Relaxed structures from a DFT study of interstitial H in amorphous Ga-Zn oxide (Ga:Zn = 1:5)

They can include metastable forms and reference structures, such as a clean host or a free molecule. Learned potentials proposed many of the starting structures, and made any amorphous part.

A periodic cell (Ga12HO78Zn60, charge -1), relaxed in HSE06:
151
Lattice="12.4148 0 0 0 12.4148 0 0 0 12.4148" pbc="T T T"
Zn 11.072 8.26 0.227
Ga 0.42 11.397 0.263
Zn 9.179 5.992 0.739
Zn 10.729 1.423 0.904
O 1.661 4.843 0.994
O 9.329 7.886 1.069
O 4.636 5.306 1.211
Zn 5.394 0.32 1.298
O 10.992 5.038 1.302
O 0.138 7.858 1.338
Zn 7.573 9.466 1.322
O 3.53 0.57 1.45
O 5.958 8.248 1.392
Zn 6.855 3.386 1.622
O 9.757 12.168 1.592
O 7.69 5.192 1.699
Zn 0.31 6.05 1.708
O 6.823 1.495 1.909
O 6.344 11.1 1.9
Zn 6.128 6.397 1.961
Ga 3.067 5.05 2.148
O 0.676 11.161 2.099
Zn 7.888 12.196 2.485
O 11.479 2.077 2.615
Zn 0.447 9.252 2.564
Zn 2.741 11.676 2.571
Ga 11.233 3.928 2.783
Zn 5.326 9.758 2.868
Zn 9.442 8.144 2.993
Zn 0.261 0.557 3.094
O 2.561 6.534 3.085
O 8.538 10.017 3.113
Zn 10.294 11.008 3.223
O 3.616 3.715 3.311
O 3.488 10.073 3.306
O 0.199 4.871 3.559
Zn 8.291 4.855 3.649
O 11 9.206 3.552
O 6.681 3.69 3.734
O 2.011 0.657 3.801
Zn 6.631 1.726 3.922
O 9.816 3.688 3.911
O 5.417 6.147 3.853
Ga 3.065 2.089 4.149
O 8.617 6.753 4.107
O 8.293 0.73 4.199
Zn 10.118 1.527 4.172
Zn 3.887 7.283 4.179
O 11.32 12.223 4.322
Ga 5.082 4.321 4.358
Zn 1.036 6.575 4.363
O 0.997 8.584 4.375
O 6.173 8.974 4.517
O 4.799 1.619 4.585
Zn 6.82 7.151 4.848
Zn 2.526 9.691 4.902
Zn 7.909 9.845 4.96
Ga 11.728 8.768 5.183
Zn 0.557 4.032 5.313
O 2.057 2.852 5.526
O 11.481 7.008 5.561
O 3.629 8.245 5.803
Zn 0.036 11.693 5.846
Zn 9.567 6.874 5.878
Zn 9.858 3.809 5.976
O 1.677 5.728 6.024
O 4.653 4.312 6.109
Zn 5.181 9.369 6.148
O 10.047 1.886 6.166
Zn 8.464 0.632 6.271
O 8.894 8.662 6.319
Zn 4.964 1.004 6.37
O 1.735 10.629 6.4
O 7.96 11.116 6.412
O 11.553 9.985 6.545
O 5.013 11.319 6.503
O 11.694 4.181 6.743
O 6.849 6.58 6.686
Zn 2.857 4.315 6.822
Zn 8.004 4.919 7.027
O 0.243 0.663 7.121
O 6.75 1.132 7.14
Zn 12.345 6.123 7.111
Zn 2.679 7.135 7.086
Zn 1.752 1.785 7.184
Zn 9.693 10.272 7.285
Zn 3.201 11.384 7.337
Zn 5.398 5.51 7.432
O 3.408 0.898 7.522
Ga 11.033 1.258 7.631
Ga 6.545 11.34 7.593
H 10.274 5.416 7.718
Zn 7.638 8.076 7.743
Zn 0.727 9.577 7.739
O 9.58 6.084 7.796
O 9.85 12.293 7.835
O 6.132 9.347 7.863
O 1.022 7.651 7.956
O 3.779 6.077 8.248
O 1.895 3.445 8.327
Zn 6.715 2.533 8.486
O 6.777 4.549 8.557
Zn 12.396 3.896 8.8
O 11.87 5.772 9.067
O 11.374 2.181 9.234
O 3.639 10.958 9.226
O 9.546 9.896 9.293
O 6.951 11.692 9.342
Zn 3.964 0.468 9.429
Zn 4.973 9.495 9.418
Zn 8.857 11.816 9.407
O 5.006 2.15 9.495
Zn 3.247 2.981 9.645
O 8.105 7.403 9.565
O 0.634 9.489 9.68
Zn 6.904 5.981 9.832
Zn 9.949 6.511 9.775
Ga 0.39 7.296 9.754
Zn 3.525 6.673 10.036
O 7.926 2.27 10.081
Zn 11.215 9.736 10.205
Zn 9.837 1.816 10.408
O 2.42 1.345 10.534
Zn 8.139 9.113 10.464
Zn 2.382 9.941 10.495
O 3.726 8.502 10.642
O 11.21 7.758 10.726
O 1.689 6.485 10.786
Zn 0.541 1.742 10.852
O 6.247 9.347 10.887
O 9.835 12.403 10.927
Zn 6.197 1.788 11.014
O 5.445 6.282 11.043
O 0.309 3.739 11.068
O 3.396 4.284 11.096
Zn 6.487 11.208 11.245
O 9.364 5.289 11.284
Zn 8.235 3.715 11.36
Ga 1.695 4.832 11.579
O 5.337 0.222 11.698
Zn 11.032 4.227 11.888
Ga 4.964 4.737 11.927
Zn 5.207 8.142 11.979
O 2.04 11.089 11.962
Zn 3.081 0.352 12.056
O 6.348 3.525 12.075
O 8.264 10.332 12.115
O 9.848 2.708 12.19
O 11.335 10.303 12.205
O 12.306 0.718 12.367
Ga 9.762 11.331 12.357

A periodic cell (Ga12O78Zn60), relaxed in r2SCAN:
150
Lattice="12.4148 0 0 0 12.4148 0 0 0 12.4148" pbc="T T T"
Zn 11.03 8.296 0.274
Ga 0.384 11.439 0.269
Zn 9.109 6.023 0.819
Zn 10.698 1.437 0.957
O 1.619 4.776 0.996
O 9.252 7.934 1.051
Zn 5.386 0.257 1.291
O 4.596 5.243 1.262
Zn 7.55 9.456 1.278
O 3.53 0.591 1.444
O 10.948 5.089 1.352
O 0.103 7.884 1.354
O 5.941 8.226 1.422
O 9.741 12.181 1.588
Zn 6.785 3.326 1.685
O 7.588 5.167 1.682
Zn 0.387 6.093 1.741
O 6.33 11.043 1.868
O 6.798 1.436 1.974
Zn 6.01 6.382 2.041
O 0.643 11.215 2.107
Ga 3.018 5.01 2.19
Zn 0.454 9.304 2.539
Zn 7.867 12.146 2.527
Zn 2.731 11.713 2.584
O 11.38 2.112 2.702
Ga 11.202 3.981 2.841
Zn 5.288 9.7 2.863
O 2.431 6.544 2.995
Zn 9.386 8.239 2.965
Zn 0.233 0.602 3.116
O 8.524 10.105 3.118
Zn 10.304 11.07 3.235
O 3.496 10.152 3.32
O 3.602 3.697 3.381
O 10.969 9.246 3.527
O 0.221 4.864 3.573
Zn 8.255 4.883 3.556
O 1.982 0.667 3.823
O 6.721 3.657 3.805
O 5.297 6.072 3.94
Zn 6.664 1.678 4.01
O 8.478 6.803 3.972
O 9.817 3.872 4.051
Ga 3.103 2.041 4.194
O 8.336 0.705 4.259
Zn 10.119 1.535 4.272
O 0.992 8.662 4.347
Zn 0.899 6.648 4.357
O 11.33 12.25 4.381
Ga 5.096 4.22 4.459
Zn 3.58 6.832 4.52
O 6.182 9.002 4.53
O 4.835 1.61 4.644
Zn 6.692 7.148 4.823
Zn 2.575 9.661 4.89
Zn 7.885 9.902 4.947
Zn 0.911 4.134 5.238
Ga 11.729 8.85 5.155
O 11.525 7.044 5.442
O 2.206 2.807 5.634
Zn 9.547 6.958 5.595
O 2.15 5.781 5.715
O 3.575 8.223 5.885
Zn 0.114 11.71 5.857
Zn 10.381 3.895 5.971
Zn 5.101 9.36 6.1
O 10.051 2.029 6.249
O 4.776 4.224 6.246
Zn 8.436 0.668 6.346
O 8.938 8.679 6.271
O 1.749 10.596 6.419
Zn 5.001 1.057 6.479
O 7.935 11.116 6.451
O 5.027 11.316 6.539
O 11.557 10.014 6.557
O 6.853 6.557 6.667
O 12.139 4.206 6.761
O 9.666 5.473 6.818
Zn 2.958 4.317 6.938
O 6.803 1.452 7.035
O 0.266 0.672 7.155
Zn 11.852 6.128 7.16
Zn 2.554 7.114 7.158
Zn 1.775 1.798 7.276
Zn 9.71 10.312 7.258
Zn 3.202 11.365 7.362
Zn 5.387 5.582 7.485
O 3.429 0.868 7.601
Zn 8.056 5.198 7.557
Zn 7.663 8.087 7.636
Ga 6.516 11.135 7.632
Ga 11.051 1.269 7.653
Zn 0.732 9.508 7.711
O 9.822 12.332 7.799
O 0.81 7.516 7.871
O 6.099 9.24 7.853
O 3.744 6.086 8.285
O 1.941 3.476 8.407
Zn 6.685 2.58 8.55
O 6.748 4.614 8.728
Zn 0.021 3.937 8.832
O 11.618 5.784 9.113
O 11.378 2.204 9.252
O 9.571 9.91 9.258
O 3.655 10.887 9.253
O 6.938 11.683 9.314
O 8.275 7.269 9.38
Zn 4.934 9.374 9.424
Zn 8.843 11.85 9.392
Zn 3.99 0.409 9.5
O 5.016 2.118 9.561
Zn 3.279 2.959 9.699
Ga 0.312 7.303 9.745
O 0.651 9.38 9.659
Zn 9.982 6.441 9.95
O 7.917 2.265 10.12
Zn 6.995 6.037 10.075
Zn 3.501 6.602 10.103
Zn 11.231 9.752 10.215
Zn 9.838 1.848 10.425
Zn 8.207 9.06 10.364
Zn 2.379 9.899 10.524
O 2.394 1.351 10.555
O 1.61 6.454 10.733
O 3.724 8.445 10.711
Zn 0.503 1.758 10.843
O 11.171 7.791 10.788
O 6.325 9.191 10.803
O 9.85 0.001 10.894
O 0.244 3.771 11.049
Zn 6.218 1.69 11.056
O 3.389 4.372 11.068
O 5.485 6.261 11.152
Zn 6.489 11.094 11.213
O 9.215 5.299 11.367
Zn 8.171 3.667 11.475
Ga 1.657 4.825 11.586
O 5.337 0.109 11.675
O 1.988 11.097 11.935
Zn 11.009 4.233 11.98
Ga 4.953 4.69 11.983
Zn 5.216 8.12 12.025
Zn 3.026 0.362 12.076
O 6.288 3.425 12.136
O 8.256 10.318 12.058
O 9.824 2.716 12.227
O 11.317 10.327 12.191
Ga 9.732 11.355 12.342
O 12.286 0.776 12.401
